Relaxed structures: Fm-3m LiF(100) on P4/nmm SrHCl(001)

9 cells of LiF(100) on 4 of SrHCl(001), with [01-1] along [100]; the film is strained by −2.9% and −2.9% in the plane and +2.3% along its normal. The learned potential PET-MAD placed the film on the substrate, for up to three pairs of terminations. DFT then relaxed up to 6 Å on each side of the interface, with the rest of the substrate held and the rest of the film rigid, and the same atoms of each slab alone.

The interface (24 Cl, 81 F, 24 H, 81 Li and 24 Sr atoms), relaxed in r2SCAN+rVV10:
234
Lattice="8.1691 0 0 0 8.1691 0 0 0 51.2" pbc="T T F"
Cl 2.045 0.005 6.762
Cl 6.129 0.005 6.762
Cl 2.045 4.089 6.762
Cl 6.129 4.089 6.762
Sr 0.003 2.046 7.876
Sr 4.088 2.046 7.876
Sr 0.003 6.13 7.876
Sr 4.088 6.13 7.876
H 0.001 0.001 9.28
H 4.085 0.001 9.28
H 2.04 2.044 9.279
H 6.125 2.044 9.279
H 0.001 4.086 9.28
H 4.085 4.086 9.28
H 2.04 6.129 9.279
H 6.125 6.129 9.279
Sr 2.041 0.002 10.675
Sr 6.126 0.002 10.675
Sr 2.041 4.087 10.675
Sr 6.126 4.087 10.675
Cl 0 2.042 11.727
Cl 4.085 2.042 11.727
Cl 0 6.127 11.727
Cl 4.085 6.127 11.727
Cl 2.042 0 13.783
Cl 6.127 0 13.783
Cl 2.042 4.085 13.783
Cl 6.127 4.085 13.783
Sr 0 2.042 14.818
Sr 4.085 2.042 14.818
Sr 0 6.127 14.818
Sr 4.085 6.127 14.818
H 0 0 16.226
H 4.085 0 16.226
H 2.042 2.042 16.226
H 6.127 2.042 16.226
H 0 4.085 16.226
H 4.085 4.085 16.226
H 2.042 6.127 16.226
H 6.127 6.127 16.226
Sr 2.042 0 17.634
Sr 6.127 0 17.634
Sr 2.042 4.085 17.634
Sr 6.127 4.085 17.634
Cl 0 2.042 18.669
Cl 4.085 2.042 18.669
Cl 0 6.127 18.669
Cl 4.085 6.127 18.669
Cl 2.042 0 20.725
Cl 6.127 0 20.725
Cl 2.042 4.085 20.725
Cl 6.127 4.085 20.725
Sr 0.001 2.046 21.737
Sr 4.09 2.047 21.741
Sr 0.001 6.121 21.737
Sr 4.09 6.12 21.743
H 4.091 -0.001 23.117
H 2.047 2.044 23.115
H 6.133 2.046 23.125
H 0.001 4.083 23.123
H 4.093 4.082 23.123
H 2.045 6.123 23.116
H 6.134 6.12 23.125
H 0.003 8.167 23.116
Sr 2.046 4.082 24.504
Sr 6.139 4.082 24.542
Sr 2.047 8.168 24.477
Sr 6.134 8.167 24.484
Cl 0.015 2.04 25.519
Cl 4.088 2.052 25.524
Cl 0.013 6.123 25.525
Cl 4.089 6.113 25.519
F 6.731 4.026 27.969
Li 8.124 2.649 28.109
F 1.344 4.025 28.086
Li 8.124 5.399 28.123
F 6.743 1.276 28.25
F 1.348 1.275 28.264
Li 2.7 2.643 28.303
Li 5.387 2.647 28.275
F 4.04 4.026 28.267
Li 2.7 5.403 28.316
Li 5.386 5.399 28.29
F 1.348 6.765 28.282
F 6.742 6.765 28.268
Li 8.132 8.104 28.33
F 4.044 1.274 28.397
F 4.043 6.767 28.409
Li 2.701 8.104 28.437
Li 5.387 8.105 28.429
F 8.124 2.677 30.243
Li 1.312 1.312 30.279
Li 4.047 1.309 30.333
Li 6.777 1.312 30.276
F 2.671 2.674 30.298
F 5.423 2.677 30.291
Li 1.31 4.021 30.265
Li 4.046 4.021 30.276
Li 6.778 4.021 30.324
F 2.671 5.368 30.305
F 5.423 5.366 30.297
F 8.124 5.365 30.251
Li 1.312 6.732 30.286
Li 4.047 6.735 30.338
Li 6.777 6.732 30.279
F 8.128 8.108 30.301
F 2.671 8.107 30.361
F 5.421 8.108 30.357
F 1.317 1.305 32.322
F 4.047 1.305 32.33
F 6.775 1.306 32.322
Li 2.681 2.665 32.317
Li 5.41 2.662 32.322
Li 8.134 2.659 32.319
F 1.316 4.02 32.313
F 4.048 4.02 32.321
F 6.775 4.021 32.316
Li 2.68 5.377 32.319
Li 5.41 5.381 32.324
Li 8.133 5.383 32.316
F 1.317 6.738 32.323
F 4.047 6.737 32.331
F 6.774 6.737 32.323
Li 2.678 8.107 32.328
Li 5.416 8.106 32.328
Li 8.13 8.106 32.316
Li 1.324 1.298 34.349
Li 4.047 1.298 34.349
Li 6.77 1.298 34.349
F 2.685 2.659 34.349
F 5.408 2.659 34.349
F 8.131 2.659 34.349
Li 1.324 4.021 34.349
Li 4.047 4.021 34.349
Li 6.77 4.021 34.349
F 2.685 5.383 34.349
F 5.408 5.383 34.349
F 8.131 5.383 34.349
Li 1.324 6.744 34.349
Li 4.047 6.744 34.349
Li 6.77 6.744 34.349
F 2.685 8.105 34.349
F 5.408 8.105 34.349
F 8.131 8.105 34.349
F 1.324 1.298 36.378
F 4.047 1.298 36.378
F 6.77 1.298 36.378
Li 2.685 2.659 36.378
Li 5.408 2.659 36.378
Li 8.131 2.659 36.378
F 1.324 4.021 36.378
F 4.047 4.021 36.378
F 6.77 4.021 36.378
Li 2.685 5.383 36.378
Li 5.408 5.383 36.378
Li 8.131 5.383 36.378
F 1.324 6.744 36.378
F 4.047 6.744 36.378
F 6.77 6.744 36.378
Li 2.685 8.105 36.378
Li 5.408 8.105 36.378
Li 8.131 8.105 36.378
Li 1.324 1.298 38.407
Li 4.047 1.298 38.407
Li 6.77 1.298 38.407
F 2.685 2.659 38.407
F 5.408 2.659 38.407
F 8.131 2.659 38.407
Li 1.324 4.021 38.407
Li 4.047 4.021 38.407
Li 6.77 4.021 38.407
F 2.685 5.383 38.407
F 5.408 5.383 38.407
F 8.131 5.383 38.407
Li 1.324 6.744 38.407
Li 4.047 6.744 38.407
Li 6.77 6.744 38.407
F 2.685 8.105 38.407
F 5.408 8.105 38.407
F 8.131 8.105 38.407
F 1.324 1.298 40.436
F 4.047 1.298 40.436
F 6.77 1.298 40.436
Li 2.685 2.659 40.436
Li 5.408 2.659 40.436
Li 8.131 2.659 40.436
F 1.324 4.021 40.436
F 4.047 4.021 40.436
F 6.77 4.021 40.436
Li 2.685 5.383 40.436
Li 5.408 5.383 40.436
Li 8.131 5.383 40.436
F 1.324 6.744 40.436
F 4.047 6.744 40.436
F 6.77 6.744 40.436
Li 2.685 8.105 40.436
Li 5.408 8.105 40.436
Li 8.131 8.105 40.436
Li 1.327 1.298 42.478
Li 4.05 1.298 42.478
Li 6.773 1.298 42.478
F 2.688 2.659 42.472
F 5.411 2.659 42.472
F 8.134 2.659 42.472
Li 1.327 4.021 42.478
Li 4.05 4.021 42.478
Li 6.773 4.021 42.478
F 2.688 5.382 42.472
F 5.411 5.382 42.472
F 8.134 5.382 42.472
Li 1.327 6.744 42.478
Li 4.05 6.744 42.478
Li 6.773 6.744 42.478
F 2.688 8.105 42.472
F 5.411 8.105 42.472
F 8.134 8.105 42.472
F 1.328 1.298 44.537
F 4.051 1.298 44.537
F 6.774 1.298 44.537
Li 2.688 2.657 44.455
Li 5.411 2.657 44.455
Li 8.134 2.657 44.455
F 1.328 4.021 44.537
F 4.051 4.021 44.537
F 6.774 4.021 44.537
Li 2.688 5.38 44.455
Li 5.411 5.38 44.455
Li 8.134 5.38 44.455
F 1.328 6.744 44.537
F 4.051 6.744 44.537
F 6.774 6.744 44.537
Li 2.688 8.103 44.455
Li 5.411 8.103 44.455
Li 8.134 8.103 44.455

The strained slab of Fm-3m LiF(100) alone (81 F and 81 Li atoms), relaxed in r2SCAN+rVV10:
162
Lattice="8.1691 0 0 0 8.1691 0 0 0 30.24" pbc="T T F"
F 1.328 1.29 6.979
F 4.051 1.29 6.979
F 6.775 1.29 6.979
Li 2.69 2.652 7.037
Li 5.413 2.651 7.037
Li 8.136 2.652 7.037
F 1.328 4.013 6.979
F 4.052 4.013 6.979
F 6.775 4.013 6.979
Li 2.689 5.374 7.039
Li 5.414 5.374 7.037
Li 8.136 5.375 7.036
F 1.329 6.736 6.979
F 4.052 6.736 6.981
F 6.775 6.736 6.979
Li 2.69 8.098 7.037
Li 5.413 8.098 7.038
Li 8.136 8.097 7.037
Li 1.328 1.29 9.019
Li 4.051 1.291 9.021
Li 6.774 1.291 9.02
F 2.689 2.652 9.031
F 5.413 2.652 9.031
F 8.136 2.652 9.031
Li 1.328 4.014 9.022
Li 4.051 4.013 9.02
Li 6.774 4.014 9.02
F 2.689 5.375 9.031
F 5.413 5.375 9.031
F 8.136 5.375 9.031
Li 1.328 6.737 9.021
Li 4.051 6.737 9.015
Li 6.774 6.736 9.021
F 2.689 8.098 9.031
F 5.413 8.098 9.031
F 8.136 8.098 9.031
F 1.327 1.291 11.062
F 4.05 1.291 11.062
F 6.773 1.291 11.062
Li 2.688 2.652 11.062
Li 5.412 2.653 11.063
Li 8.134 2.652 11.062
F 1.327 4.014 11.062
F 4.05 4.014 11.062
F 6.773 4.014 11.062
Li 2.689 5.376 11.062
Li 5.411 5.376 11.062
Li 8.134 5.375 11.063
F 1.327 6.737 11.062
F 4.05 6.737 11.062
F 6.773 6.737 11.062
Li 2.689 8.098 11.062
Li 5.411 8.098 11.062
Li 8.135 8.099 11.061
Li 1.327 1.292 13.093
Li 4.05 1.292 13.093
Li 6.772 1.292 13.093
F 2.688 2.653 13.093
F 5.411 2.653 13.093
F 8.134 2.653 13.093
Li 1.327 4.015 13.093
Li 4.05 4.015 13.093
Li 6.772 4.015 13.093
F 2.688 5.376 13.093
F 5.411 5.376 13.093
F 8.134 5.376 13.093
Li 1.327 6.738 13.093
Li 4.05 6.738 13.093
Li 6.772 6.738 13.093
F 2.688 8.099 13.093
F 5.411 8.099 13.093
F 8.134 8.099 13.093
F 1.327 1.292 15.122
F 4.05 1.292 15.122
F 6.772 1.292 15.122
Li 2.688 2.653 15.122
Li 5.411 2.653 15.122
Li 8.134 2.653 15.122
F 1.327 4.015 15.122
F 4.05 4.015 15.122
F 6.772 4.015 15.122
Li 2.688 5.376 15.122
Li 5.411 5.376 15.122
Li 8.134 5.376 15.122
F 1.327 6.738 15.122
F 4.05 6.738 15.122
F 6.772 6.738 15.122
Li 2.688 8.099 15.122
Li 5.411 8.099 15.122
Li 8.134 8.099 15.122
Li 1.327 1.292 17.151
Li 4.05 1.292 17.151
Li 6.772 1.292 17.151
F 2.688 2.653 17.151
F 5.411 2.653 17.151
F 8.134 2.653 17.151
Li 1.327 4.015 17.151
Li 4.05 4.015 17.151
Li 6.772 4.015 17.151
F 2.688 5.376 17.151
F 5.411 5.376 17.151
F 8.134 5.376 17.151
Li 1.327 6.738 17.151
Li 4.05 6.738 17.151
Li 6.772 6.738 17.151
F 2.688 8.099 17.151
F 5.411 8.099 17.151
F 8.134 8.099 17.151
F 1.327 1.292 19.18
F 4.05 1.292 19.18
F 6.772 1.292 19.18
Li 2.688 2.653 19.18
Li 5.411 2.653 19.18
Li 8.134 2.653 19.18
F 1.327 4.015 19.18
F 4.05 4.015 19.18
F 6.772 4.015 19.18
Li 2.688 5.376 19.18
Li 5.411 5.376 19.18
Li 8.134 5.376 19.18
F 1.327 6.738 19.18
F 4.05 6.738 19.18
F 6.772 6.738 19.18
Li 2.688 8.099 19.18
Li 5.411 8.099 19.18
Li 8.134 8.099 19.18
Li 1.329 1.292 21.221
Li 4.053 1.292 21.221
Li 6.776 1.292 21.221
F 2.691 2.653 21.216
F 5.414 2.653 21.216
F 8.137 2.653 21.216
Li 1.329 4.015 21.221
Li 4.053 4.015 21.221
Li 6.776 4.015 21.221
F 2.691 5.376 21.216
F 5.414 5.376 21.216
F 8.137 5.376 21.216
Li 1.329 6.738 21.221
Li 4.053 6.738 21.221
Li 6.776 6.738 21.221
F 2.691 8.099 21.216
F 5.414 8.099 21.216
F 8.137 8.099 21.216
Li 2.691 2.651 23.199
Li 5.414 2.651 23.199
Li 8.137 2.651 23.199
Li 2.691 5.374 23.199
Li 5.414 5.374 23.199
Li 8.137 5.374 23.199
Li 2.691 8.097 23.199
Li 5.414 8.097 23.199
Li 8.137 8.097 23.199
F 1.331 1.292 23.281
F 4.054 1.292 23.281
F 6.777 1.292 23.281
F 1.331 4.015 23.281
F 4.054 4.015 23.281
F 6.777 4.015 23.281
F 1.331 6.738 23.281
F 4.054 6.738 23.281
F 6.777 6.738 23.281
